Relaxed surfaces of PtSn9Cs4 (P4/nmm)

Miller indices refer to the conventional cell with roughly a = 11.2 Å, c = 9.8 Å. A slab's termination, or an adsorbate's site, needn't be the most stable one. Unless it was free, the lattice is the bulk crystal's, which may come from another functional.

A (221) slab (24 Cs, 6 Pt and 54 Sn atoms), relaxed in r2SCAN+rVV10 with the first 46 atoms held:
84
Lattice="15.7242 0 0 7.8621 21.2095 0 0 0 30.5966" pbc="T T F"
Pt 7.862 5.139 12.455
Cs 13.407 20.945 12.793
Cs 18.041 20.945 12.793
Sn 1.787 1.323 12.855
Sn 13.937 1.323 12.855
Sn 5.626 6.575 13.027
Sn 10.099 6.575 13.027
Sn 13.937 11.795 13.187
Sn 17.511 11.795 13.187
Sn 6.075 3.586 13.758
Sn 9.649 3.586 13.758
Sn 13.488 8.806 13.918
Sn 17.961 8.806 13.918
Sn 6.075 14.058 14.091
Sn 9.649 14.058 14.091
Cs 13.407 15.646 14.153
Cs 18.041 15.646 14.153
Pt 15.724 10.241 14.491
Sn 7.862 16.551 14.601
Cs 2.317 4.78 14.806
Cs 13.407 4.78 14.806
Sn 7.862 5.746 15.105
Sn 7.862 11.754 15.095
Sn 15.724 12.774 15.502
Sn 15.724 18.783 15.492
Cs 10.179 19.748 15.79
Cs 21.269 19.748 15.79
Sn 15.724 7.977 15.995
Pt 7.862 14.287 16.106
Cs 5.545 8.883 16.444
Cs 10.179 8.883 16.444
Sn 13.937 10.47 16.506
Sn 17.511 10.47 16.506
Sn 10.099 15.722 16.678
Sn 21.35 15.722 16.678
Sn 13.937 20.942 16.838
Sn 17.511 20.942 16.838
Sn 6.075 12.733 17.409
Sn 9.649 12.733 17.409
Sn 13.488 17.954 17.569
Sn 17.961 17.954 17.569
Sn 1.787 1.996 17.742
Sn 13.937 1.996 17.742
Cs 5.545 3.584 17.804
Cs 10.179 3.584 17.804
Pt 15.724 19.389 18.142
Sn 15.724 0.418 8.166
Cs 4.982 1.904 8.48
Cs 10.742 1.904 8.48
Sn 1.521 2.862 9.352
Sn 14.204 2.862 9.352
Sn 6.244 5.115 10.284
Sn 9.481 5.115 10.284
Sn 10.117 20.999 10.251
Sn 21.331 20.999 10.251
Cs 2.427 6.508 10.639
Cs 13.297 6.508 10.639
Pt 15.724 1.177 10.828
Sn 7.862 7.567 11.109
Sn 7.862 2.661 11.375
Sn 15.724 9.675 11.822
Sn 15.724 3.664 11.932
Cs 5.348 10.654 12.182
Cs 10.376 10.654 12.182
Sn 7.862 20.012 12.215
Sn 15.724 4.516 18.382
Cs 13.21 13.874 18.415
Cs 18.238 13.874 18.415
Sn 7.862 20.865 18.664
Sn 7.862 14.853 18.775
Sn 7.862 0.658 19.221
Sn 15.724 16.961 19.488
Pt 15.724 2.142 19.769
Cs 10.289 18.021 19.958
Cs 21.16 18.021 19.958
Sn 2.255 3.529 20.346
Sn 13.469 3.529 20.346
Sn 14.106 19.413 20.313
Sn 17.343 19.413 20.313
Sn 1.521 0.457 21.245
Sn 14.204 0.457 21.245
Cs 4.982 1.415 22.117
Cs 10.742 1.415 22.117
Sn 15.724 2.901 22.431

A (211) slab (24 Cs, 6 Pt and 54 Sn atoms), relaxed in r2SCAN+rVV10 with the first 32 atoms held:
84
Lattice="14.8537 0 0 1.792 18.4674 0 0 0 30.4139" pbc="T T F"
Sn 10.492 10.474 12.629
Sn 10.215 18.291 12.745
Sn 1.692 4.448 13.23
Sn 1.415 12.265 13.346
Sn 8.6 7.615 13.638
Sn 7.946 2.727 13.75
Sn 11.664 7.896 13.85
Sn 7.647 10.564 13.881
Sn 10.791 1.498 14.007
Cs 15.553 8.336 14.181
Cs 16.113 17.873 14.41
Cs 6.57 14.461 14.696
Sn 7.847 18.335 14.759
Cs 5.337 5.53 14.924
Pt 9.855 9.526 15.079
Sn 10.014 12.239 15.144
Pt 8.582 0.632 15.335
Sn 10.215 16.387 15.27
Cs 13.1 4.628 15.49
Sn 12.383 10.29 15.655
Cs 13.66 14.165 15.718
Cs 4.117 10.753 16.004
Cs 2.884 1.822 16.232
Sn 7.647 8.66 16.407
Sn 12.583 18.061 16.533
Sn 6.774 2.262 16.564
Sn 10.492 7.431 16.664
Sn 9.837 2.543 16.776
Sn 3.961 16.36 17.068
Sn 1.892 5.71 17.183
Sn 10.014 10.335 17.669
Sn 9.738 18.152 17.785
Sn 1.293 11.65 8.207
Sn 1.229 4.999 8.46
Sn 2.804 2.364 8.832
Cs 3.178 8.275 8.846
Sn 16.268 14.682 8.778
Sn 4.001 12.878 9.131
Sn 13.705 3.246 9.312
Cs 4.749 16.776 9.516
Cs 12.664 8.7 9.721
Sn 14.032 12.899 9.981
Cs 6.488 2.178 10.195
Cs 7.213 11.101 10.208
Sn 0.562 0.869 10.437
Cs 13.774 18.039 10.351
Pt 1.199 3.477 10.714
Sn 3.549 4.791 10.729
Pt 1.819 12.76 10.696
Sn 15.545 10.361 11.036
Sn 14.575 5.672 11.169
Cs 10.645 4.74 11.722
Sn 3.661 10.98 11.684
Sn 15.556 14.904 11.876
Sn 3.031 1.93 12.005
Sn 3.724 14.028 12.136
Cs 11.304 14.367 12.13
Sn 14.072 2.763 12.396
Sn 4.366 7.395 18.018
Cs 8.926 14.259 18.284
Sn 1.652 14.597 18.278
Sn 15.407 8.228 18.409
Sn 4.673 13.721 18.538
Cs 7.793 5.418 18.692
Sn 1.715 17.645 18.73
Sn 3.863 4.486 19.245
Sn 4.685 18.265 19.378
Sn 14.889 5.367 19.685
Pt 2.385 6.681 19.7
Pt 3.557 15.866 19.718
Sn 3.022 9.289 19.977
Cs 6.456 10.586 20.063
Cs 11.95 7.98 20.219
Cs 13.017 17.524 20.206
Sn 6.197 15.726 20.433
Cs 5.773 1.458 20.692
Cs 15.48 11.849 20.898
Sn 4.733 6.912 21.101
Sn 16.229 15.747 21.283
Cs 0.406 1.883 21.568
Sn 0.78 7.794 21.582
Sn 3.961 13.943 21.635
Sn 2.355 5.159 21.954
Sn 4.083 16.976 22.207

A (211) slab (40 Cs, 10 Pt and 90 Sn atoms), relaxed in r2SCAN+rVV10 with the first 32 atoms held:
140
Lattice="14.8537 0 0 1.792 18.4674 0 0 0 39.2915" pbc="T T F"
Sn 3.961 16.36 17.068
Sn 1.892 5.71 17.183
Sn 10.014 10.335 17.669
Sn 9.738 18.152 17.785
Sn 2.069 13.501 18.076
Sn 1.415 8.614 18.189
Sn 5.133 13.783 18.289
Sn 15.97 16.451 18.32
Sn 4.26 7.384 18.446
Cs 9.023 14.223 18.62
Cs 7.79 5.292 18.849
Cs 13.1 1.88 19.134
Sn 14.377 5.754 19.198
Cs 13.66 11.417 19.363
Pt 3.325 15.413 19.518
Sn 3.484 18.126 19.583
Sn 1.892 3.806 19.709
Pt 2.051 6.519 19.774
Cs 6.57 10.515 19.929
Sn 5.852 16.177 20.094
Cs 5.337 1.584 20.157
Cs 12.439 16.639 20.443
Cs 11.207 7.709 20.671
Sn 15.97 14.547 20.845
Sn 4.26 5.48 20.971
Sn 15.097 8.148 21.003
Sn 3.961 13.318 21.103
Sn 3.307 8.43 21.215
Sn 10.492 3.779 21.506
Sn 10.215 11.597 21.622
Sn 3.484 16.221 22.108
Sn 1.415 5.571 22.224
Cs 2.213 7.979 7.722
Sn 0.946 4.045 8.031
Sn 3.236 12.098 8.592
Cs 16.113 18.357 8.68
Sn 15.064 12.761 9
Sn 3.902 4.695 9.127
Sn 2.86 1.871 9.317
Sn 3.012 15.048 9.419
Cs 6.92 2.013 9.818
Cs 12.744 9.369 10.04
Sn 14.897 6.089 10.433
Sn 13.966 3.262 10.467
Pt 1.738 3.975 10.625
Sn 1.665 10.359 10.651
Pt 2.096 13.011 10.933
Cs 5.521 9.347 11.146
Sn 4.813 13.186 11.126
Sn 15.188 15.101 11.055
Sn 2.986 6.163 11.681
Cs 11.323 14.327 11.832
Cs 5.691 17.388 11.758
Sn 1.249 1.683 12.027
Sn 3.929 3.227 12.043
Cs 10.762 4.719 12.082
Sn 14.669 12.191 12.171
Sn 9.899 10.486 12.519
Sn 2.852 14.807 12.811
Sn 9.601 17.941 12.856
Sn 0.795 4.515 13.09
Sn 2.765 11.768 13.217
Sn 10.464 0.993 13.529
Sn 8.611 7.773 13.463
Sn 7.658 2.533 13.566
Sn 11.714 8.131 13.655
Cs 15.593 8.454 14.114
Cs 15.808 17.815 14.277
Sn 7.47 10.522 14.386
Cs 6.431 14.235 14.599
Cs 5.413 5.678 14.878
Pt 9.904 9.541 15.07
Sn 10.002 12.25 15.136
Pt 8.424 0.57 15.264
Sn 10.612 16.35 15.341
Cs 14.099 14.076 15.428
Sn 7.785 17.808 15.423
Sn 12.422 10.368 15.667
Cs 13.045 4.623 15.754
Sn 9.638 2.904 15.944
Cs 2.765 1.878 16.005
Cs 4.22 10.602 16.409
Sn 10.784 0.035 16.503
Sn 6.652 2.214 16.479
Sn 7.96 8.307 16.5
Sn 11.035 7.653 16.669
Sn 9.194 14.279 22.622
Sn 11.786 1.249 22.812
Sn 7.654 3.429 22.789
Sn 12.27 13.624 22.792
Cs 1.156 11.329 22.883
Sn 8.799 0.56 23.348
Cs 0.819 1.586 23.287
Cs 7.185 17.308 23.537
Sn 7.808 11.564 23.624
Sn 12.445 4.124 23.868
Cs 6.131 7.856 23.864
Pt 10.014 2.894 24.028
Sn 9.618 5.582 23.95
Sn 10.227 9.681 24.156
Pt 10.326 12.39 24.222
Cs 14.816 16.253 24.413
Cs 13.799 7.696 24.693
Sn 12.76 11.409 24.906
Cs 4.422 4.117 25.015
Cs 4.636 13.477 25.178
Sn 8.515 13.801 25.637
Sn 10.78 0.93 25.725
Sn 7.974 2.471 25.763
Sn 11.619 14.158 25.828
Sn 2.611 10.164 26.075
Sn 4.581 17.417 26.201
Sn 10.629 3.991 26.436
Sn 2.524 7.124 26.48
Sn 10.331 11.446 26.772
Sn 5.561 9.74 27.12
Sn 14.509 0.237 27.248
Cs 9.468 17.212 27.209
Sn 2.335 1.781 27.265
Cs 14.538 4.543 27.534
Cs 8.906 7.604 27.459
Sn 2.39 15.768 27.611
Cs 14.709 12.584 28.145
Sn 5.042 6.83 28.236
Sn 15.417 8.745 28.166
Pt 3.28 8.92 28.359
Sn 3.711 11.572 28.641
Pt 3.638 17.956 28.666
Sn 4.472 0.202 28.824
Sn 5.333 15.842 28.859
Cs 7.486 12.562 29.251
Cs 11.518 1.451 29.473
Sn 2.364 6.883 29.873
Sn 0.724 1.592 29.974
Sn 16.328 17.236 30.164
Sn 5.166 9.17 30.292
Cs 4.117 3.574 30.611
Sn 2.14 9.833 30.7
Sn 4.43 17.886 31.261
Cs 3.163 13.952 31.569
